Relaxed surfaces of CdSiAs2 (P-42c)

Miller indices refer to the conventional cell with roughly a = 5.8 Å, c = 11.2 Å. A slab's termination, or an adsorbate's site, needn't be the most stable one. Unless it was free, the lattice is the bulk crystal's, which may come from another functional.

A (110) slab (24 As, 12 Cd and 12 Si atoms), relaxed in r2SCAN+rVV10 with the first 16 atoms held:
48
Lattice="8.3105 0 0 0 10.9941 0 0 0 25.0395" pbc="T T F"
As 6.123 4.14 11.345
As 2.187 9.637 11.345
Cd 0 0 11.507
Si 4.155 0 11.507
Cd 0 5.497 11.507
Si 4.155 5.497 11.507
As 2.187 4.14 11.669
As 6.123 9.637 11.669
As 3.994 1.357 13.475
As 4.317 6.854 13.475
Si 2.078 2.749 13.585
Cd 6.233 2.749 13.585
Cd 2.078 8.246 13.585
Si 6.233 8.246 13.585
As 0.162 1.357 13.694
As 8.149 6.854 13.694
As 1.818 4.02 6.836
As 6.493 9.517 6.836
As 6.453 3.94 7.375
As 1.857 9.437 7.375
Cd 4.064 5.057 7.632
Cd 4.246 10.554 7.632
Si 0.161 5.098 7.928
Si 8.149 10.595 7.928
Cd 2.095 2.889 9.301
Cd 6.215 8.386 9.301
As 8.167 1.434 9.36
Si 6.178 2.75 9.411
As 0.144 6.931 9.36
Si 2.132 8.247 9.411
As 4.263 1.353 9.513
As 4.047 6.85 9.513
As 1.962 4.16 15.472
As 6.349 9.657 15.472
Si 8.282 5.449 15.634
Si 0.029 10.946 15.634
As 6.262 4.189 15.841
As 2.049 9.686 15.841
Cd 4.253 0.193 15.857
Cd 4.058 5.69 15.857
Si 6.236 2.34 17.244
Si 2.074 7.837 17.244
Cd 2.034 2.361 17.376
Cd 6.276 7.858 17.376
As 8.084 0.975 17.751
As 0.227 6.472 17.751
As 4.384 1.478 18.195
As 3.927 6.975 18.195

A (103) slab (64 As, 32 Cd and 32 Si atoms), relaxed in r2SCAN+rVV10:
128
Lattice="11.7529 0 0 0 20.7765 0 0 0 26.8183" pbc="T T F"
As 1.666 3.49 7.464
As 10.139 13.492 7.612
As 8.118 3.29 7.984
As 4.786 12.838 7.965
As 3.948 17.593 8.016
Si 2.058 1.271 8.116
Cd 5.255 15.388 8.118
As 10.278 17.973 8.166
Cd 11.435 15.653 8.294
As 1.163 7.038 8.378
As 7.423 7.224 8.432
As 7.003 11.901 8.648
Cd 0.296 19.913 8.606
Si 2.633 5.231 8.707
As 9.439 1.345 8.821
As 1.53 11.479 8.822
Si 10.808 11.609 8.835
Si 8.707 5.296 9.009
Cd 8.963 9.521 8.955
Cd 5.537 19.346 8.976
As 4.12 0.909 9.188
Cd 2.568 9.086 9.196
Cd 5.873 2.839 9.278
Si 8.55 13.604 9.332
Cd 11.628 2.641 9.402
As 7.491 15.68 9.553
Si 3.152 13.117 9.735
As 1.83 15.144 9.705
As 4.632 5.068 9.835
Si 3.052 17.169 10.115
Si 9.042 17.45 10.077
As 10.65 4.98 10.182
Si 5.997 7.005 10.362
As 7.629 19.332 10.532
Si 0.142 6.944 10.554
As 1.794 19.161 10.668
As 4.554 8.803 10.868
Cd 6.213 10.869 10.892
Si 8.694 0.656 11.007
As 10.439 8.725 11.067
As 10.074 12.752 11.077
Si 3.056 0.325 11.216
Cd 0.478 10.697 11.181
As 1.476 2.14 11.484
As 7.097 2.304 11.586
Cd 6.029 14.859 11.641
As 4.46 12.691 11.682
Cd 0.146 14.65 11.675
Cd 2.988 4.305 11.879
Cd 8.684 4.375 11.929
As 10.203 16.695 12.041
As 4.283 16.781 12.096
As 1.65 6.574 12.327
As 7.293 6.564 12.297
Cd 6.038 18.659 12.478
Cd 11.732 18.722 12.459
As 10.25 0.087 12.775
Si 8.892 8.283 12.812
Si 3.153 8.372 12.795
As 7.597 10.282 13.012
As 4.53 20.734 13.028
Si 9.047 12.142 13.201
Si 11.706 1.87 13.301
As 1.894 10.371 13.288
Si 5.829 1.87 13.517
As 7.771 14.146 13.531
Si 3.171 12.374 13.617
As 10.406 3.782 13.79
As 1.721 14.235 13.807
As 4.374 3.653 14.043
Si 9.029 16.144 14.023
Si 3.016 16.234 14.006
Cd 0.161 5.858 14.341
Cd 5.855 5.794 14.36
As 7.527 17.943 14.491
As 1.417 17.953 14.521
As 10.159 7.735 14.722
As 4.326 7.822 14.778
Cd 2.807 20.142 14.889
Cd 8.864 20.212 14.939
Cd 6.022 9.867 15.144
As 10.336 11.826 15.137
As 1.221 1.436 15.232
Cd 0.153 9.658 15.177
As 7.352 1.6 15.334
Si 8.932 3.415 15.603
Cd 6.355 13.82 15.638
As 4.197 11.764 15.741
Si 2.818 3.084 15.811
As 4.562 15.791 15.752
Cd 0.336 13.648 15.927
As 10.43 15.714 15.95
As 7.67 5.356 16.15
As 1.752 5.185 16.286
Si 6.019 17.573 16.264
Si 0.121 17.512 16.456
As 4.773 19.536 16.637
Si 3.166 7.067 16.741
Si 8.928 7.348 16.703
As 10.508 19.448 16.984
As 7.706 9.373 17.113
Si 9.029 11.4 17.083
As 1.615 8.836 17.265
Cd 5.751 1.099 17.417
Cd 11.749 0.901 17.54
Si 2.674 10.913 17.486
As 9.996 2.832 17.63
Cd 8.444 15.431 17.622
Cd 11.413 5.17 17.842
Si 2.83 19.22 17.809
Cd 3.086 14.995 17.863
As 3.562 2.395 17.997
Si 4.931 12.908 17.984
As 7.406 13.038 17.996
Si 8.51 19.285 18.112
Cd 6.172 4.604 18.212
As 1.127 12.615 18.171
As 1.547 17.292 18.386
As 7.04 17.478 18.441
Cd 5.559 8.863 18.524
Si 7.934 2.469 18.703
As 4.402 6.544 18.652
Cd 11.132 9.129 18.7
As 2.242 0.45 18.834
As 9.824 6.923 18.802
As 10.662 11.679 18.853
As 4.263 11.025 19.207
As 7.543 0.25 19.354

A (102) slab (24 As, 12 Cd and 12 Si atoms), relaxed in r2SCAN+rVV10 with the first 16 atoms held:
48
Lattice="5.8764 0 0 0 16.0935 0 0 0 24.6782" pbc="T T F"
As 4.444 13.406 11.204
Cd 0 3.219 11.348
Cd 0 7.242 11.348
As 4.215 9.293 11.336
Cd 0 11.266 11.348
Si 0 15.289 11.348
As 4.215 5.192 11.361
As 4.444 1.079 11.492
As 1.432 15.307 13.237
As 1.661 3.1 13.318
Si 2.938 1.073 13.355
Si 2.938 5.097 13.355
As 1.661 7.093 13.393
Si 2.938 9.12 13.355
Cd 2.938 13.143 13.355
As 1.432 10.98 13.474
As 4.536 1.6 6.984
As 3.762 13.474 7.133
As 4.057 9.44 7.221
As 4.14 5.196 7.389
Cd 5.499 7.397 7.723
Cd 5.448 15.346 7.659
Cd 5.465 11.578 7.79
Si 5.484 3.39 7.946
Cd 3.055 1.278 9.191
As 1.522 3.464 9.218
As 1.644 7.412 9.289
Si 3.013 9.379 9.268
Si 2.95 13.377 9.296
Si 2.898 5.416 9.379
As 1.668 11.353 9.368
As 1.447 15.257 9.442
As 4.222 0.925 15.314
As 4.249 5.039 15.329
As 4.443 9.083 15.265
Cd 0.049 2.989 15.429
Si 5.873 10.969 15.386
As 4.563 12.977 15.466
Cd 0.18 15.135 15.532
Cd 0.177 6.996 15.572
Si 2.607 12.984 16.695
Si 2.505 0.893 16.831
Si 2.489 4.823 16.875
Cd 2.474 8.836 17.006
As 1.228 11.204 17.433
As 1.544 2.827 17.742
As 1.742 14.949 17.718
As 1.449 6.552 17.919

A (116) slab (56 As, 28 Cd and 28 Si atoms), relaxed in r2SCAN+rVV10 with the first 48 atoms held:
112
Lattice="8.3105 0 0 0 27.248 0 0 0 24.9397" pbc="T T F"
Si 0 6.02 10.543
Cd 4.155 6.02 10.543
Si 2.078 12.832 10.543
Cd 6.233 12.832 10.543
Cd 0 19.644 10.543
Si 4.155 19.644 10.543
Si 2.078 26.456 10.543
Cd 6.233 26.456 10.543
As 6.123 1.818 10.913
As 4.317 8.569 10.902
As 6.343 15.442 10.913
As 8.149 22.193 10.902
As 2.187 1.523 11.043
As 8.149 8.368 10.991
As 1.968 15.147 11.043
As 4.317 21.992 10.991
Cd 0 2.218 12.22
Si 4.155 2.218 12.22
Cd 2.078 9.03 12.22
Si 6.233 9.03 12.22
Si 0 15.842 12.22
Cd 4.155 15.842 12.22
Cd 2.078 22.654 12.22
Si 6.233 22.654 12.22
As 0.162 4.767 12.579
As 2.187 11.64 12.59
As 3.994 18.391 12.579
As 1.968 25.264 12.59
As 3.994 4.566 12.667
As 6.123 11.345 12.72
As 0.162 18.19 12.667
As 6.343 24.969 12.72
Si 2.078 5.228 13.896
Cd 6.233 5.228 13.896
Cd 0 12.04 13.896
Si 4.155 12.04 13.896
Si 2.078 18.852 13.896
Cd 6.233 18.852 13.896
Si 0 25.664 13.896
Cd 4.155 25.664 13.896
As 8.149 0.764 14.344
As 4.317 0.965 14.255
As 6.343 7.838 14.266
As 4.317 14.388 14.344
As 8.149 14.589 14.255
As 6.123 21.462 14.266
As 1.968 7.543 14.397
As 2.187 21.167 14.397
As 5.916 9.666 7.24
As 6.55 23.29 7.24
As 8 2.643 7.26
As 4.466 16.267 7.26
Cd 0.679 0.303 7.454
As 4.312 2.559 7.472
As 2.31 9.27 7.472
Cd 3.476 13.927 7.454
As 8.153 16.183 7.472
As 1.846 22.894 7.472
Si 1.195 7.305 7.647
Cd 6.784 7.253 7.629
Si 2.96 20.929 7.647
Cd 5.682 20.877 7.629
Si 3.332 0.533 7.773
Si 0.824 14.157 7.773
Cd 8.182 9.828 8.631
Cd 4.284 23.452 8.631
Cd 1.844 3.065 8.722
Cd 2.311 16.689 8.722
Si 6.285 2.904 8.788
Si 4.224 9.76 8.822
Si 6.181 16.528 8.788
Si 8.242 23.384 8.822
As 6.367 5.269 9.347
As 1.923 5.709 9.254
As 4.009 12.149 9.283
As 0.153 12.377 9.283
As 6.099 18.893 9.347
As 2.232 19.333 9.254
As 0.147 25.773 9.283
As 4.002 26.001 9.283
Si 6.138 1.298 15.607
Cd 2.09 1.357 15.609
Si 8.238 8.076 15.571
Si 6.328 14.922 15.607
Cd 2.065 14.981 15.609
Si 4.228 21.7 15.571
Cd 4.135 8.213 15.695
Cd 0.021 21.837 15.695
As 2.43 4.042 16.009
As 3.768 10.88 15.974
As 1.725 17.666 16.009
As 0.388 24.504 15.974
As 6.564 3.589 16.097
As 8.169 10.391 16.116
As 5.902 17.213 16.097
As 4.297 24.015 16.116
Si 4.665 4.79 16.564
Si 1.64 11.683 16.646
Si 7.801 18.414 16.564
Si 2.516 25.307 16.646
Cd 6.019 11.795 16.932
Cd 6.446 25.419 16.932
Cd 0.316 5.06 17.095
Cd 3.84 18.684 17.095
As 2.986 0.017 17.748
As 5.059 6.737 17.715
As 7.496 7.253 17.745
As 1.169 13.641 17.748
As 7.407 20.361 17.715
As 4.969 20.877 17.745
As 5.461 0.387 17.75
As 7.005 14.011 17.75
